Relaxed structures from a DFT study of an adlayer of TiCp on Si/Ti-terminated C54-TiSi2(131) (axes a < b < c)

They can include metastable forms and reference structures, such as a clean host or a free molecule. Learned potentials proposed many of the starting structures, and made any amorphous part.

A slab (C15H15Si48Ti27), relaxed in rev-vdW-DF2 with the first 36 atoms held:
105
Lattice="11.2998 0 0 -0.3276 9.7828 0 0 0 27.5" pbc="T T F"
Ti 2.534 0.134 6.02
Si -0.004 1.211 6
Si 8.731 2.317 6.04
Ti 6.192 3.394 6.02
Si 3.653 4.472 6
Si 1.088 5.578 6.04
Ti 9.849 6.655 6.02
Si 7.311 7.733 6
Si 4.746 8.839 6.04
Si 6.667 0.95 6.575
Si 4.103 2.057 6.615
Ti 1.564 3.134 6.595
Si 10.325 4.211 6.575
Si 7.76 5.317 6.615
Ti 5.221 6.395 6.595
Si 2.682 7.472 6.575
Si 0.117 8.578 6.615
Ti 8.879 9.656 6.595
Si 4.083 0.167 8.302
Si 1.518 1.274 8.342
Ti 10.279 2.351 8.322
Si 7.74 3.428 8.302
Si 5.175 4.535 8.342
Ti 2.636 5.612 8.322
Si 0.098 6.689 8.302
Si 8.832 7.796 8.342
Ti 6.294 8.873 8.322
Si 8.189 1.013 8.918
Ti 5.651 2.09 8.898
Si 3.112 3.168 8.878
Si 0.547 4.274 8.918
Ti 9.308 5.351 8.898
Si 6.769 6.428 8.878
Si 4.204 7.535 8.918
Ti 1.666 8.612 8.898
Si 10.427 9.69 8.878
Si 0.513 2.374 10.593
Si 4.17 5.635 10.593
Si 7.828 8.896 10.593
Si 5.604 0.246 10.656
Ti 3.047 1.342 10.699
Si 9.262 3.507 10.657
Ti 6.704 4.603 10.699
Si 1.619 6.768 10.656
Ti 10.362 7.864 10.699
Ti 9.727 1.029 11.213
Si 7.221 2.156 11.186
Ti 2.085 4.29 11.214
Si 10.879 5.417 11.186
Ti 5.742 7.55 11.213
Si 3.236 8.678 11.187
Si 4.626 3.243 11.288
Si 8.283 6.504 11.287
Si 0.641 9.765 11.288
Ti 7.145 0.266 12.843
Ti 10.802 3.527 12.845
Ti 3.159 6.788 12.845
Si 4.719 1.241 12.979
Si 8.376 4.503 12.98
Si 0.734 7.763 12.979
Si 1.966 2.486 13.061
Si 5.622 5.747 13.061
Si 9.28 9.009 13.06
Ti 2.526 0.009 13.519
Si 11.203 1.126 13.532
Si 8.746 2.094 13.522
Ti 6.184 3.271 13.52
Si 3.559 4.388 13.534
Si 1.105 5.354 13.523
Ti 9.841 6.531 13.519
Si 7.217 7.649 13.53
Si 4.762 8.616 13.522
Ti 3.803 2.415 15.073
Ti 7.459 5.68 15.075
Ti -0.186 8.938 15.074
H 3.081 0.294 15.444
H 6.741 3.557 15.447
H 10.397 6.822 15.443
C 5.731 3.177 15.865
C 9.384 6.449 15.863
C 1.741 9.701 15.863
H 6.248 1.013 16.208
H 9.897 4.287 16.229
H 2.253 7.537 16.221
H 8.194 8.336 16.245
H 0.879 1.804 16.252
H 4.538 5.058 16.266
C 1.047 0.75 16.463
C 5.616 1.864 16.456
C 4.708 4.003 16.47
C 9.266 5.142 16.467
C 8.361 7.282 16.459
C 1.623 8.392 16.462
C 4.491 1.864 17.307
C 3.929 3.174 17.318
C 8.14 5.153 17.316
C 7.58 6.463 17.313
C 0.497 8.4 17.313
C -0.061 9.711 17.315
H 4.093 1.001 17.837
H 0.096 7.542 17.849
H 10.678 0.238 17.863
H 3.041 3.478 17.869
H 7.739 4.296 17.855
H 6.693 6.775 17.861

A slab (C20H20Si48Ti28), relaxed in rev-vdW-DF2 with the first 36 atoms held:
116
Lattice="11.2998 0 0 -0.3276 9.7828 0 0 0 27.5" pbc="T T F"
Ti 2.534 0.134 6.02
Si -0.004 1.211 6
Si 8.731 2.317 6.04
Ti 6.192 3.394 6.02
Si 3.653 4.472 6
Si 1.088 5.578 6.04
Ti 9.849 6.655 6.02
Si 7.311 7.733 6
Si 4.746 8.839 6.04
Si 6.667 0.95 6.575
Si 4.103 2.057 6.615
Ti 1.564 3.134 6.595
Si 10.325 4.211 6.575
Si 7.76 5.317 6.615
Ti 5.221 6.395 6.595
Si 2.682 7.472 6.575
Si 0.117 8.578 6.615
Ti 8.879 9.656 6.595
Si 4.083 0.167 8.302
Si 1.518 1.274 8.342
Ti 10.279 2.351 8.322
Si 7.74 3.428 8.302
Si 5.175 4.535 8.342
Ti 2.636 5.612 8.322
Si 0.098 6.689 8.302
Si 8.832 7.796 8.342
Ti 6.294 8.873 8.322
Si 8.189 1.013 8.918
Ti 5.651 2.09 8.898
Si 3.112 3.168 8.878
Si 0.547 4.274 8.918
Ti 9.308 5.351 8.898
Si 6.769 6.428 8.878
Si 4.204 7.535 8.918
Ti 1.666 8.612 8.898
Si 10.427 9.69 8.878
Si 5.584 0.226 10.644
Si 0.516 2.381 10.578
Si 9.24 3.503 10.645
Si 4.182 5.645 10.629
Si 7.83 8.895 10.582
Ti 3.043 1.33 10.686
Ti 6.708 4.604 10.71
Si 1.629 6.769 10.668
Ti 10.372 7.867 10.683
Ti 9.736 1.035 11.175
Si 7.194 2.139 11.167
Ti 2.08 4.304 11.215
Si 10.868 5.422 11.172
Ti 5.754 7.558 11.237
Si 3.217 8.649 11.199
Si 4.632 3.233 11.298
Si 8.291 6.521 11.293
Si 0.641 9.774 11.266
Ti 7.12 0.238 12.835
Ti 10.773 3.517 12.817
Si 8.36 4.58 12.948
Si 4.693 1.315 13.022
Si 1.909 2.481 13.018
Ti 3.15 6.77 13.001
Si 0.708 7.832 12.959
Si 9.258 9.038 13.012
Si 5.635 5.795 13.149
Si 8.701 2.103 13.338
Si 3.539 4.254 13.426
Si 0.966 5.405 13.411
Si 4.709 8.705 13.407
Ti 2.518 0.058 13.527
Si 11.168 1.14 13.538
Ti 9.851 6.595 13.549
Si 7.25 7.608 13.541
Ti 6.218 3.279 13.565
H 2.404 7.321 15.001
Ti 10.953 8.886 15.046
Ti 3.555 2.354 15.103
Ti 7.398 5.478 15.211
H 6.644 2.442 15.489
Ti 4.568 5.215 15.494
H 9.357 6.306 15.53
H 1.844 9.367 15.527
H 9.325 3.047 15.74
C 3.008 6.814 15.777
H 8.062 8.789 15.81
C 7.1 3.387 15.891
C 2.533 0.584 15.95
H 0.694 1.894 15.973
C 9.75 7.29 15.958
H 4.796 8.143 16.021
C 8.491 3.576 16.201
C 9.018 8.504 16.244
H 1.71 5.067 16.316
C 1.686 1.679 16.365
C 4.179 7.338 16.405
H 4.617 0.066 16.648
C 2.561 5.699 16.556
C 3.75 0.712 16.717
C 6.343 4.307 16.731
H 0.404 6.556 16.794
C 10.938 7.322 16.768
H 5.303 4.025 17.034
C 9.805 9.292 17.119
C 8.596 4.573 17.188
C 2.396 2.472 17.284
C 10.983 8.563 17.44
H 9.881 0.509 17.467
C 3.675 1.888 17.496
C 7.308 5.047 17.516
C 4.447 6.562 17.545
H 9.529 4.968 17.587
C 3.458 5.547 17.639
H 2.009 3.369 17.755
H 0.504 8.916 18.063
H 4.449 2.252 18.169
H 7.101 5.83 18.239
H 5.275 6.708 18.23
H 3.417 4.787 18.415

A slab (C20H20Si48Ti28), relaxed in rev-vdW-DF2 with the first 36 atoms held:
116
Lattice="11.2998 0 0 -0.3276 9.7828 0 0 0 27.5" pbc="T T F"
Ti 2.534 0.134 6.02
Si -0.004 1.211 6
Si 8.731 2.317 6.04
Ti 6.192 3.394 6.02
Si 3.653 4.472 6
Si 1.088 5.578 6.04
Ti 9.849 6.655 6.02
Si 7.311 7.733 6
Si 4.746 8.839 6.04
Si 6.667 0.95 6.575
Si 4.103 2.057 6.615
Ti 1.564 3.134 6.595
Si 10.325 4.211 6.575
Si 7.76 5.317 6.615
Ti 5.221 6.395 6.595
Si 2.682 7.472 6.575
Si 0.117 8.578 6.615
Ti 8.879 9.656 6.595
Si 4.083 0.167 8.302
Si 1.518 1.274 8.342
Ti 10.279 2.351 8.322
Si 7.74 3.428 8.302
Si 5.175 4.535 8.342
Ti 2.636 5.612 8.322
Si 0.098 6.689 8.302
Si 8.832 7.796 8.342
Ti 6.294 8.873 8.322
Si 8.189 1.013 8.918
Ti 5.651 2.09 8.898
Si 3.112 3.168 8.878
Si 0.547 4.274 8.918
Ti 9.308 5.351 8.898
Si 6.769 6.428 8.878
Si 4.204 7.535 8.918
Ti 1.666 8.612 8.898
Si 10.427 9.69 8.878
Si 4.152 5.656 10.537
Si 5.593 0.251 10.648
Si 0.51 2.379 10.625
Ti 6.726 4.568 10.604
Si 7.859 8.918 10.632
Ti 3.046 1.336 10.685
Si 9.268 3.488 10.679
Si 1.616 6.763 10.659
Ti 10.358 7.866 10.765
Si 7.181 2.136 11.118
Ti 5.743 7.607 11.136
Si 4.605 3.27 11.202
Ti 2.111 4.297 11.202
Si 10.862 5.383 11.207
Si 3.223 8.663 11.172
Si 8.273 6.484 11.321
Ti 9.73 1.041 11.373
Si 0.641 9.78 11.352
Si 5.622 5.669 12.611
Ti 7.146 0.285 12.877
Si 4.706 1.27 12.86
Ti 10.779 3.495 12.935
Ti 3.19 6.779 12.862
Si 0.774 7.8 13.002
Si 2.111 2.54 13.088
Si 8.436 2.456 13.257
Si 8.133 4.802 13.307
Si 9.19 8.905 13.267
Ti 6.075 3.334 13.37
Si 1.105 5.346 13.379
Ti 2.619 0.023 13.529
Ti 9.944 6.517 13.515
Si 4.781 8.599 13.49
Si 0.236 1.081 13.611
Si 7.073 7.547 13.593
Si 3.622 4.444 13.745
Ti 9.471 1.106 14.971
Ti 3.975 2.268 15.048
Ti 5.674 5.693 15.063
Ti -0.263 8.682 15.205
H 10.052 5.691 15.416
H 2.177 9.283 15.491
H 8.259 3.817 15.846
C 2.982 0.452 15.905
H 1.398 6.191 15.873
C 10.481 6.613 15.898
H 1.223 1.828 16.127
C 8.701 2.934 16.302
C 0.563 6.751 16.293
H 4.763 9.585 16.347
C 2.233 1.565 16.428
C 4.271 0.49 16.543
H 6.928 1.598 16.532
H 10.868 3.465 16.459
C 10.067 2.747 16.632
C 7.989 1.767 16.695
C 9.723 7.509 16.731
H 3.88 7.59 16.667
H 8.649 7.64 16.689
H 6.535 8.083 16.772
C 4.661 6.863 16.866
C 6.06 7.114 16.912
H 3.489 4.991 17.095
C 4.456 5.482 17.095
C 10.203 1.467 17.229
C 6.716 5.878 17.169
C 8.914 0.861 17.27
C 3.067 2.292 17.304
C 5.726 4.867 17.283
H 7.787 5.723 17.272
C 0.64 7.742 17.291
C 4.324 1.63 17.374
H 5.922 3.825 17.5
H 11.123 1.063 17.637
C 10.627 8.201 17.567
H 8.342 9.674 17.693
H 2.787 3.193 17.845
H 1.55 8.104 17.767
H 5.17 1.929 17.989
H 10.369 8.94 18.319

A slab (C20H20Si48Ti28), relaxed in rev-vdW-DF2 with the first 36 atoms held:
116
Lattice="11.2998 0 0 -0.3276 9.7828 0 0 0 27.5" pbc="T T F"
Ti 2.534 0.134 6.02
Si -0.004 1.211 6
Si 8.731 2.317 6.04
Ti 6.192 3.394 6.02
Si 3.653 4.472 6
Si 1.088 5.578 6.04
Ti 9.849 6.655 6.02
Si 7.311 7.733 6
Si 4.746 8.839 6.04
Si 6.667 0.95 6.575
Si 4.103 2.057 6.615
Ti 1.564 3.134 6.595
Si 10.325 4.211 6.575
Si 7.76 5.317 6.615
Ti 5.221 6.395 6.595
Si 2.682 7.472 6.575
Si 0.117 8.578 6.615
Ti 8.879 9.656 6.595
Si 4.083 0.167 8.302
Si 1.518 1.274 8.342
Ti 10.279 2.351 8.322
Si 7.74 3.428 8.302
Si 5.175 4.535 8.342
Ti 2.636 5.612 8.322
Si 0.098 6.689 8.302
Si 8.832 7.796 8.342
Ti 6.294 8.873 8.322
Si 8.189 1.013 8.918
Ti 5.651 2.09 8.898
Si 3.112 3.168 8.878
Si 0.547 4.274 8.918
Ti 9.308 5.351 8.898
Si 6.769 6.428 8.878
Si 4.204 7.535 8.918
Ti 1.666 8.612 8.898
Si 10.427 9.69 8.878
Si 0.52 2.376 10.576
Si 9.235 3.514 10.645
Si 4.171 5.663 10.643
Ti 10.406 7.817 10.595
Si 7.824 8.902 10.553
Si 5.6 0.24 10.654
Ti 3.037 1.335 10.712
Ti 6.697 4.613 10.733
Si 1.622 6.778 10.713
Ti 9.726 1.065 11.146
Si 7.195 2.156 11.199
Ti 2.077 4.296 11.238
Si 10.87 5.398 11.174
Ti 5.765 7.568 11.244
Si 3.227 8.652 11.192
Si 4.625 3.249 11.308
Si 8.296 6.519 11.279
Si 0.619 9.772 11.299
Si 9.362 8.862 12.635
Ti 10.764 3.491 12.811
Ti 7.155 0.235 12.854
Si 8.352 4.557 12.947
Si 4.721 1.343 13.011
Ti 3.129 6.806 13.035
Si 0.654 7.874 13.034
Si 1.895 2.46 13.062
Si 5.651 5.868 13.219
Si 3.537 4.277 13.443
Si 0.936 5.416 13.412
Si 4.708 8.728 13.365
Ti 2.576 0.075 13.516
Si 11.077 1.006 13.549
Si 8.757 2.007 13.455
Ti 9.832 6.534 13.49
Ti 6.219 3.311 13.584
Si 7.337 7.667 13.639
H 2.419 7.391 14.989
Ti 9.011 9.219 15.034
Ti 3.608 2.368 15.098
Ti 7.409 5.62 15.18
H 6.771 2.567 15.484
Ti 4.557 5.22 15.53
H 9.441 3.312 15.603
H 2.119 9.289 15.673
C 3.007 6.864 15.77
C 7.21 3.529 15.866
H 0.777 1.607 15.995
H 4.806 8.171 16.038
C 2.732 0.505 16.057
C 8.605 3.787 16.111
H 1.61 5.21 16.328
C 1.791 1.542 16.38
C 4.185 7.363 16.411
C 2.506 5.782 16.556
C 6.451 4.419 16.739
H 4.854 0.228 16.779
C 3.936 0.807 16.787
H 7.449 1.022 16.9
C 8.296 0.345 16.982
C 9.664 0.724 17.021
H 10.041 1.741 16.992
H 5.436 4.119 17.092
C 8.713 4.784 17.095
H 6.993 8.12 17.081
C 7.904 8.714 17.076
C 10.118 9.328 17.13
C 2.42 2.475 17.222
C 9.238 8.217 17.17
H -0.096 9.281 17.172
H 9.537 7.184 17.277
C 3.748 2.026 17.48
C 7.419 5.193 17.485
H 9.655 5.183 17.468
H 1.952 3.37 17.618
C 3.392 5.596 17.642
C 4.416 6.581 17.556
H 4.469 2.492 18.148
H 7.203 5.96 18.224
H 5.237 6.698 18.258
H 3.31 4.849 18.427

A slab (C25H25Si48Ti29), relaxed in rev-vdW-DF2 with the first 36 atoms held:
127
Lattice="11.2998 0 0 -0.3276 9.7828 0 0 0 27.5" pbc="T T F"
Ti 2.534 0.134 6.02
Si -0.004 1.211 6
Si 8.731 2.317 6.04
Ti 6.192 3.394 6.02
Si 3.653 4.472 6
Si 1.088 5.578 6.04
Ti 9.849 6.655 6.02
Si 7.311 7.733 6
Si 4.746 8.839 6.04
Si 6.667 0.95 6.575
Si 4.103 2.057 6.615
Ti 1.564 3.134 6.595
Si 10.325 4.211 6.575
Si 7.76 5.317 6.615
Ti 5.221 6.395 6.595
Si 2.682 7.472 6.575
Si 0.117 8.578 6.615
Ti 8.879 9.656 6.595
Si 4.083 0.167 8.302
Si 1.518 1.274 8.342
Ti 10.279 2.351 8.322
Si 7.74 3.428 8.302
Si 5.175 4.535 8.342
Ti 2.636 5.612 8.322
Si 0.098 6.689 8.302
Si 8.832 7.796 8.342
Ti 6.294 8.873 8.322
Si 8.189 1.013 8.918
Ti 5.651 2.09 8.898
Si 3.112 3.168 8.878
Si 0.547 4.274 8.918
Ti 9.308 5.351 8.898
Si 6.769 6.428 8.878
Si 4.204 7.535 8.918
Ti 1.666 8.612 8.898
Si 10.427 9.69 8.878
Si 0.527 2.389 10.64
Ti 6.748 4.552 10.594
Si 4.164 5.666 10.561
Si 7.818 8.914 10.596
Si 5.584 0.255 10.669
Ti 3.031 1.354 10.706
Si 9.26 3.518 10.696
Si 1.62 6.768 10.662
Ti 10.343 7.838 10.703
Ti 9.733 1.04 11.241
Si 7.181 2.139 11.172
Ti 2.108 4.314 11.25
Si 10.881 5.384 11.186
Ti 5.731 7.592 11.235
Si 3.229 8.672 11.182
Si 4.627 3.291 11.273
Si 8.244 6.507 11.301
Si 0.638 9.744 11.263
Si 5.696 5.505 12.659
Si 4.639 1.363 12.797
Ti 7.133 0.273 12.881
Ti 3.172 6.78 12.869
Ti 10.81 3.529 12.96
Si 8.306 4.59 13.024
Si 1.994 2.543 13.12
Si 0.699 7.838 13.088
Si 9.241 8.98 13.064
Ti 2.562 0.035 13.429
Si 8.698 2.232 13.382
Si 1.059 5.445 13.435
Ti 9.864 6.571 13.45
Si 11.15 0.991 13.471
Si 7.177 7.464 13.483
Ti 6.18 3.197 13.553
Si 3.643 4.363 13.62
Si 4.856 8.512 13.666
Ti 5.123 6.117 14.958
H 7.937 0.543 15.054
H 3.332 9.346 15.069
Ti 5.18 0.856 15.196
H 9.165 6.144 15.328
Ti 10.865 8.884 15.333
H 7.052 3.228 15.429
H 10.638 4.554 15.37
Ti 1.193 1.548 15.499
H 3.678 2.49 15.52
C 2.921 0.347 15.582
H 7.878 8.384 15.732
Ti 9.677 1.625 15.767
C 9.622 7.033 15.839
C 7.344 0.982 15.895
C 6.642 2.278 15.863
C 3.317 1.653 16.155
C 10.312 3.897 16.174
C 8.826 8.164 16.207
H 8.169 4.367 16.399
H 2.473 6.516 16.466
H 1.521 8.441 16.538
C 1.64 9.532 16.521
C 9.027 3.789 16.727
H 3.64 4.15 16.735
C 3.516 6.36 16.73
H 0.192 6.213 16.79
C 10.722 6.98 16.762
C 6.757 0.182 16.928
C 11.177 3.014 16.875
H 0.976 3.162 16.86
C 4.146 5.099 16.867
C 4.494 7.363 16.946
H 4.315 8.432 16.925
C 5.796 2.243 17.021
C 5.521 5.325 17.154
C 5.734 6.721 17.202
H 6.685 8.948 17.169
C 9.464 8.848 17.272
C 2.704 1.748 17.445
H 5.147 3.031 17.36
H 6.289 4.588 17.352
H 6.696 7.169 17.429
C 5.841 0.971 17.626
C 10.624 8.095 17.619
C 1.912 0.623 17.674
C 9.077 2.856 17.802
H 9.061 9.696 17.828
C 10.403 2.394 17.913
H 2.769 2.609 18.113
H 8.232 2.538 18.411
H 0.028 8.338 18.411
H 5.221 0.646 18.46
H 1.299 0.474 18.56
H 10.772 1.679 18.643

A slab (C25H25Si48Ti29), relaxed in rev-vdW-DF2 with the first 36 atoms held:
127
Lattice="11.2998 0 0 -0.3276 9.7828 0 0 0 27.5" pbc="T T F"
Ti 2.534 0.134 6.02
Si -0.004 1.211 6
Si 8.731 2.317 6.04
Ti 6.192 3.394 6.02
Si 3.653 4.472 6
Si 1.088 5.578 6.04
Ti 9.849 6.655 6.02
Si 7.311 7.733 6
Si 4.746 8.839 6.04
Si 6.667 0.95 6.575
Si 4.103 2.057 6.615
Ti 1.564 3.134 6.595
Si 10.325 4.211 6.575
Si 7.76 5.317 6.615
Ti 5.221 6.395 6.595
Si 2.682 7.472 6.575
Si 0.117 8.578 6.615
Ti 8.879 9.656 6.595
Si 4.083 0.167 8.302
Si 1.518 1.274 8.342
Ti 10.279 2.351 8.322
Si 7.74 3.428 8.302
Si 5.175 4.535 8.342
Ti 2.636 5.612 8.322
Si 0.098 6.689 8.302
Si 8.832 7.796 8.342
Ti 6.294 8.873 8.322
Si 8.189 1.013 8.918
Ti 5.651 2.09 8.898
Si 3.112 3.168 8.878
Si 0.547 4.274 8.918
Ti 9.308 5.351 8.898
Si 6.769 6.428 8.878
Si 4.204 7.535 8.918
Ti 1.666 8.612 8.898
Si 10.427 9.69 8.878
Si 5.602 0.231 10.639
Si 0.534 2.36 10.555
Si 9.218 3.516 10.637
Si 4.179 5.652 10.645
Ti 10.389 7.85 10.645
Si 7.848 8.918 10.589
Ti 3.053 1.317 10.671
Ti 6.703 4.615 10.729
Si 1.615 6.76 10.677
Si 3.209 8.611 11.146
Ti 9.725 1.073 11.216
Si 7.2 2.147 11.18
Si 10.846 5.429 11.184
Ti 5.769 7.569 11.25
Si 0.654 9.742 11.246
Si 4.621 3.238 11.272
Ti 2.076 4.307 11.259
Si 8.293 6.549 11.307
Ti 10.785 3.449 12.729
Ti 7.144 0.242 12.836
Si 9.402 8.94 12.847
Si 8.308 4.613 12.855
Si 4.626 1.357 12.993
Si 1.98 2.422 12.969
Ti 3.12 6.754 13.023
Si 0.638 7.817 13.029
Si 5.705 5.772 13.109
Si 4.637 8.762 13.26
Ti 2.481 0.015 13.513
Ti 6.202 3.262 13.484
Si 3.524 4.234 13.474
Si 0.889 5.368 13.455
Si 11.173 1.128 13.564
Si 8.717 2.02 13.584
Ti 9.796 6.556 13.62
Si 7.27 7.626 13.642
H 2.467 7.414 14.934
Ti 9.485 4.013 14.987
Ti -0.122 9.062 15.178
Ti 8.489 9.334 15.178
H 3.125 0.393 15.285
Ti 3.804 2.419 15.302
H 6.975 2.888 15.312
Ti 4.639 5.284 15.394
H 5.992 0.384 15.461
H 9.658 7.008 15.572
H 1.372 2.684 15.65
C 3.13 6.895 15.666
C 2.05 0.502 15.802
C 5.97 2.598 15.752
H 4.925 8.247 15.794
H 7.272 5.736 15.875
C 9.501 5.929 15.936
C 5.615 1.235 16.027
C 4.343 7.432 16.212
C 1.767 1.88 16.294
C 8.217 5.366 16.279
H 1.856 5.192 16.375
C 2.692 5.856 16.553
C 5.269 3.417 16.716
C 10.475 5.218 16.721
H 0.231 5.442 16.745
C 9.916 0.461 17.047
H 10.742 1.162 16.963
H 5.61 4.427 17.029
C 1.57 9.449 16.984
C 8.542 0.812 17.146
H 8.143 1.815 17.074
H 1.933 8.422 17.063
C 9.673 8.817 17.147
C 4.774 1.213 17.163
C 8.43 4.287 17.171
H 10.591 8.239 17.324
C 9.821 4.186 17.427
C 4.667 6.69 17.373
C 8.348 8.32 17.363
C 7.464 9.411 17.372
H 8.083 7.282 17.525
H 6.395 9.354 17.543
H 4.292 0.332 17.585
C 4.548 2.535 17.584
H 7.663 3.659 17.617
C 3.624 5.747 17.597
C 1.491 1.806 17.688
H 5.548 6.832 17.999
C 1.586 0.482 18.106
H 10.291 3.439 18.064
H 1.186 2.65 18.308
H 3.893 2.829 18.398
H 3.589 5.021 18.406
H 1.416 0.118 19.12

A slab (C25H25Si48Ti29, net moment 0.9 μB), relaxed in rev-vdW-DF2 with the first 36 atoms held:
127
Lattice="11.2998 0 0 -0.3276 9.7828 0 0 0 27.5" pbc="T T F"
Ti 2.534 0.134 6.02
Si -0.004 1.211 6
Si 8.731 2.317 6.04
Ti 6.192 3.394 6.02
Si 3.653 4.472 6
Si 1.088 5.578 6.04
Ti 9.849 6.655 6.02
Si 7.311 7.733 6
Si 4.746 8.839 6.04
Si 6.667 0.95 6.575
Si 4.103 2.057 6.615
Ti 1.564 3.134 6.595
Si 10.325 4.211 6.575
Si 7.76 5.317 6.615
Ti 5.221 6.395 6.595
Si 2.682 7.472 6.575
Si 0.117 8.578 6.615
Ti 8.879 9.656 6.595
Si 4.083 0.167 8.302
Si 1.518 1.274 8.342
Ti 10.279 2.351 8.322
Si 7.74 3.428 8.302
Si 5.175 4.535 8.342
Ti 2.636 5.612 8.322
Si 0.098 6.689 8.302
Si 8.832 7.796 8.342
Ti 6.294 8.873 8.322
Si 8.189 1.013 8.918
Ti 5.651 2.09 8.898
Si 3.112 3.168 8.878
Si 0.547 4.274 8.918
Ti 9.308 5.351 8.898
Si 6.769 6.428 8.878
Si 4.204 7.535 8.918
Ti 1.666 8.612 8.898
Si 10.427 9.69 8.878
Si 5.607 0.228 10.633
Si 0.509 2.389 10.601
Si 4.175 5.656 10.646
Si 7.854 8.918 10.601
Ti 3.051 1.314 10.65
Si 9.216 3.544 10.7
Ti 6.69 4.619 10.718
Si 1.618 6.758 10.657
Ti 10.374 7.856 10.677
Ti 9.712 1.097 11.236
Si 7.189 2.156 11.162
Ti 2.08 4.308 11.231
Si 10.856 5.401 11.154
Ti 5.773 7.557 11.244
Si 3.215 8.618 11.151
Si 0.665 9.744 11.217
Si 4.605 3.247 11.254
Si 8.278 6.529 11.291
Ti 7.15 0.269 12.829
Ti 10.74 3.534 12.901
Si 8.309 4.552 12.933
Si 9.409 9.01 12.897
Si 4.623 1.339 12.951
Si 1.973 2.434 12.959
Ti 3.142 6.779 13.008
Si 0.638 7.896 13.042
Si 5.732 5.763 13.148
Si 0.921 5.468 13.346
Si 4.689 8.758 13.279
Ti 6.149 3.239 13.444
Si 3.515 4.218 13.431
Ti 9.815 6.588 13.446
Ti 2.515 0.03 13.492
Si 11.229 1.159 13.485
Si 7.3 7.624 13.566
Si 8.7 2.089 13.741
H 2.471 7.497 14.807
Ti -0.166 9.194 15.186
Ti 8.416 9.279 15.22
H 3.14 0.43 15.264
Ti 3.828 2.361 15.274
H 6.955 2.853 15.254
Ti 4.53 5.238 15.381
H 6.052 0.351 15.515
C 3.053 6.885 15.547
H 8.209 4.508 15.557
Ti 10.464 2.338 15.736
C 2.025 0.42 15.764
C 5.982 2.579 15.75
H 1.559 2.685 15.754
H 10.718 5.459 15.765
H 4.877 8.145 15.872
C 5.668 1.213 16.064
H 1.566 5.309 16.105
C 4.229 7.348 16.226
C 1.572 1.73 16.331
C 8.957 4.17 16.273
C 10.273 4.682 16.382
C 2.468 5.859 16.357
H 8.128 6.519 16.534
C 5.263 3.408 16.691
C 8.358 7.547 16.791
H 10.612 7.57 16.781
C 9.669 8.139 16.797
H 1.928 8.271 16.905
C 1.555 9.291 16.893
H 5.606 4.426 16.99
C 4.797 1.2 17.178
C 7.443 8.523 17.244
C 8.783 3.185 17.275
C 9.545 9.502 17.278
C 10.92 3.995 17.436
C 4.405 6.551 17.383
H 6.37 8.4 17.355
H 7.858 2.651 17.459
C 3.302 5.648 17.468
C 8.148 9.715 17.525
H 4.322 0.319 17.607
C 4.54 2.529 17.565
H 10.688 0.315 17.691
C 1.481 1.585 17.769
H 0.635 4.178 17.774
H 8.032 0.832 17.931
C 9.999 3.06 17.987
C 1.643 0.254 18.09
H 5.223 6.619 18.099
H 3.154 4.905 18.248
H 3.869 2.827 18.365
H 1.254 2.371 18.481
H 10.189 2.386 18.819
H 1.238 9.608 19.089
